Relaxed structures: R3m Sb2TeSe2(0001) on F-43m InP(111)B

4 cells of Sb2TeSe2(0001) on 4 of InP(111)B, with [2-1-10] along [10-1]; the film is strained by +1.2% and +1.2% in the plane and −1.0% along its normal. The learned potential PET-MAD placed the film on the substrate, for up to three pairs of terminations. DFT then relaxed up to 6 Å on each side of the interface, with the rest of the substrate held and the rest of the film rigid, and the same atoms of each slab alone.

The interface (28 In, 28 P, 24 Sb, 24 Se and 12 Te atoms), relaxed in r2SCAN+rVV10:
116
Lattice="8.3241 0 0 -4.162 7.2089 0 0 0 64" pbc="T T F"
In 4.173 2.575 6.728
In -2.222 5.916 6.727
In 2.248 5.921 6.726
P 0.015 0.289 6.844
P -1.818 3.456 6.843
P 1.844 3.461 6.84
P 0.013 7.205 6.912
In 0.009 0.018 9.431
In -2.058 3.595 9.431
In 2.071 3.595 9.429
In 0.01 7.208 9.521
P 2.083 1.206 10.319
P 6.259 1.204 10.32
P 0.007 4.796 10.32
P 4.169 4.805 10.301
In 2.081 1.202 12.86
In 6.243 1.202 12.86
In 0 4.806 12.86
In 4.162 4.806 12.86
P 0 2.403 13.709
P 4.162 2.403 13.709
P -2.081 6.007 13.709
P 2.081 6.007 13.709
In 0 2.403 16.258
In 4.162 2.403 16.258
In -2.081 6.007 16.258
In 2.081 6.007 16.258
P 0 0 17.108
P 4.162 0 17.108
P -2.081 3.604 17.108
P 2.081 3.604 17.108
In 0 0 19.656
In 4.162 0 19.656
In -2.081 3.604 19.656
In 2.081 3.604 19.656
P 2.081 1.202 20.506
P 6.243 1.202 20.506
P 0 4.806 20.506
P 4.162 4.806 20.506
In 2.081 1.202 23.055
In 6.243 1.202 23.055
In 0 4.806 23.055
In 4.162 4.806 23.055
P 0 2.397 23.843
P -2.086 6.01 23.84
P 2.086 6.01 23.844
P 4.161 2.403 24.073
In -0.008 2.244 26.368
In -2.222 6.085 26.367
In 2.211 6.088 26.369
In 4.146 2.408 26.763
P -1.965 3.672 27.3
P 1.94 3.682 27.309
P -0.004 7.07 27.301
P 4.159 7.208 27.537
In -0.02 4.813 28.673
Te 4.168 2.386 30.723
Te 0.006 2.341 30.77
Te -2.121 6.018 30.771
Te 2.127 6.014 30.771
Sb -2.071 3.601 32.468
Sb 2.066 3.6 32.47
Sb -0.003 7.181 32.469
Sb 4.148 7.204 32.734
Se -0.002 4.794 34.346
Se 2.052 1.18 34.361
Se 6.264 1.175 34.359
Se 4.154 4.821 34.362
Sb -0.011 2.395 36.17
Sb 4.151 2.395 36.17
Sb -2.092 5.999 36.17
Sb 2.07 5.999 36.17
Se 2.07 3.597 37.655
Se 6.232 3.597 37.655
Se -0.011 7.201 37.655
Se 4.152 7.201 37.655
Te 2.07 1.194 40.625
Te 6.232 1.194 40.625
Te -0.011 4.798 40.625
Te 4.151 4.798 40.625
Sb -0.011 2.395 42.374
Sb 4.151 2.395 42.374
Sb -2.092 5.999 42.374
Sb 2.07 5.999 42.374
Se 2.07 3.597 44.201
Se 6.232 3.597 44.201
Se -0.011 7.201 44.201
Se 4.151 7.201 44.201
Sb 2.07 1.193 45.987
Sb 6.232 1.193 45.987
Sb -0.011 4.798 45.987
Sb 4.151 4.798 45.987
Se -0.011 2.395 47.472
Se 4.152 2.395 47.472
Se -2.092 6 47.472
Se 2.07 6 47.472
Te 2.07 3.597 50.442
Te 6.232 3.597 50.442
Te -0.011 7.201 50.442
Te 4.151 7.201 50.442
Sb 2.07 1.193 52.191
Sb 6.232 1.193 52.191
Sb -0.011 4.798 52.191
Sb 4.151 4.798 52.191
Se -0.01 2.401 54.014
Se 4.152 2.401 54.014
Se -2.091 6.006 54.014
Se 2.071 6.006 54.014
Sb 2.072 3.598 55.826
Sb 6.234 3.598 55.826
Sb -0.009 7.202 55.826
Sb 4.153 7.202 55.826
Se 2.073 1.198 57.295
Se 6.235 1.198 57.295
Se -0.008 4.803 57.295
Se 4.154 4.803 57.295

The strained slab of R3m Sb2TeSe2(0001) alone (24 Sb, 24 Se and 12 Te atoms), relaxed in r2SCAN+rVV10:
60
Lattice="8.3241 0 0 -4.162 7.2089 0 0 0 40.32" pbc="T T F"
Te 0.01 2.378 6.9
Te 4.172 2.378 6.9
Te -2.071 5.982 6.901
Te 2.091 5.982 6.9
Sb 2.079 3.587 8.652
Sb 6.241 3.587 8.652
Sb -0.001 7.192 8.652
Sb 4.16 7.191 8.652
Se 2.084 1.18 10.463
Se 6.246 1.18 10.463
Se 0.003 4.785 10.463
Se 4.165 4.784 10.463
Sb -0.006 2.384 12.275
Sb 4.156 2.384 12.275
Sb -2.087 5.989 12.275
Sb 2.075 5.989 12.275
Se 2.076 3.586 13.761
Se 6.238 3.586 13.761
Se -0.005 7.191 13.761
Se 4.157 7.191 13.761
Te 2.076 1.183 16.73
Te 6.238 1.183 16.73
Te -0.005 4.788 16.73
Te 4.157 4.788 16.73
Sb -0.005 2.384 18.48
Sb 4.157 2.384 18.48
Sb -2.087 5.989 18.48
Sb 2.075 5.989 18.48
Se 2.076 3.586 20.306
Se 6.238 3.586 20.306
Se -0.005 7.191 20.306
Se 4.157 7.191 20.306
Sb 2.075 1.183 22.093
Sb 6.237 1.183 22.093
Sb -0.006 4.787 22.093
Sb 4.156 4.787 22.093
Se -0.005 2.385 23.578
Se 4.157 2.385 23.578
Se -2.086 5.989 23.578
Se 2.076 5.989 23.578
Te 2.076 3.586 26.548
Te 6.238 3.586 26.548
Te -0.005 7.191 26.548
Te 4.157 7.191 26.548
Sb 2.075 1.183 28.297
Sb 6.238 1.183 28.297
Sb -0.006 4.787 28.297
Sb 4.157 4.787 28.297
Se -0.004 2.391 30.12
Se 4.158 2.391 30.12
Se -2.085 5.995 30.12
Se 2.077 5.995 30.12
Sb 2.077 3.587 31.932
Sb 6.239 3.587 31.932
Sb -0.004 7.192 31.932
Sb 4.158 7.192 31.932
Se 2.079 1.188 33.401
Se 6.241 1.188 33.401
Se -0.002 4.792 33.401
Se 4.16 4.792 33.401

The interface (28 In, 28 P, 24 Sb, 24 Se and 12 Te atoms), relaxed in r2SCAN+rVV10:
116
Lattice="8.3241 0 0 -4.162 7.2089 0 0 0 67.2" pbc="T T F"
P -2.079 6.01 7.397
In -2.077 3.839 8.965
In -3.952 7.098 8.971
In -0.203 7.091 8.972
P 6.247 1.202 9.554
In 2.088 3.614 9.856
P 2.087 1.191 10.146
P -0.014 4.817 10.145
P 4.189 4.822 10.146
In 6.242 1.203 12.335
In 2.081 1.203 12.671
In 0.002 4.806 12.671
In 4.161 4.806 12.672
P 0 2.403 13.431
P 4.162 2.403 13.431
P -2.081 6.007 13.431
P 2.081 6.007 13.431
In 0 2.403 15.98
In 4.162 2.403 15.98
In -2.081 6.007 15.98
In 2.081 6.007 15.98
P 0 0 16.829
P 4.162 0 16.829
P -2.081 3.604 16.829
P 2.081 3.604 16.829
In 0 0 19.378
In 4.162 0 19.378
In -2.081 3.604 19.378
In 2.081 3.604 19.378
P 2.081 1.202 20.228
P 6.243 1.202 20.228
P 0 4.806 20.228
P 4.162 4.806 20.228
In 2.081 1.202 22.776
In 6.243 1.202 22.776
In 0 4.806 22.776
In 4.162 4.806 22.776
P 0 2.403 23.626
P 4.162 2.403 23.626
P -2.081 6.007 23.626
P 2.081 6.007 23.626
In -0.008 2.384 26.175
In 4.151 2.408 26.184
In -2.102 6.018 26.174
In 2.092 6.022 26.175
P 8.322 0 27.004
P -2.062 3.62 27.032
P 2.043 3.625 27.037
P -0.005 7.182 27.033
In 4.16 0.426 29.545
In 2.461 3.383 29.543
In 5.871 3.389 29.545
In -4.159 7.205 29.553
P 2.021 1.166 30.63
P 6.306 1.163 30.621
P 4.161 4.872 30.63
Te -0.002 2.429 33.332
Te 4.157 2.407 33.342
Te -2.069 6.002 33.324
Te 2.059 5.998 33.332
Sb 4.15 0 35.066
Sb 8.312 0.008 35.12
Sb -2.086 3.617 35.066
Sb 2.061 3.617 35.08
Se 2.038 1.193 36.925
Se 6.257 1.194 36.917
Se -0.016 4.816 36.945
Se 4.149 4.849 36.925
Sb -0.014 2.412 38.718
Sb 4.148 2.412 38.718
Sb -2.095 6.016 38.718
Sb 2.067 6.016 38.718
Se 4.148 0.009 40.203
Se 8.31 0.009 40.203
Se 2.067 3.614 40.203
Se 6.229 3.614 40.203
Te 2.067 1.21 43.173
Te 6.229 1.21 43.173
Te -0.014 4.815 43.173
Te 4.148 4.815 43.173
Sb -0.014 2.412 44.922
Sb 4.148 2.412 44.922
Sb -2.095 6.016 44.922
Sb 2.067 6.016 44.922
Se 4.148 0.009 46.749
Se 8.31 0.009 46.749
Se 2.067 3.614 46.749
Se 6.229 3.614 46.749
Sb 2.067 1.21 48.535
Sb 6.229 1.21 48.535
Sb -0.014 4.815 48.535
Sb 4.148 4.815 48.535
Se -0.014 2.412 50.02
Se 4.148 2.412 50.02
Se -2.095 6.017 50.02
Se 2.067 6.017 50.02
Te 4.148 0.009 52.99
Te 8.31 0.009 52.99
Te 2.067 3.613 52.99
Te 6.229 3.613 52.99
Sb 2.067 1.21 54.739
Sb 6.229 1.21 54.739
Sb -0.014 4.814 54.739
Sb 4.148 4.814 54.739
Se -0.013 2.418 56.562
Se 4.149 2.418 56.562
Se -2.094 6.023 56.562
Se 2.068 6.023 56.562
Sb 4.15 0.01 58.374
Sb 8.312 0.01 58.374
Sb 2.069 3.615 58.374
Sb 6.231 3.615 58.374
Se 2.07 1.215 59.843
Se 6.232 1.215 59.843
Se -0.011 4.82 59.843
Se 4.151 4.82 59.843
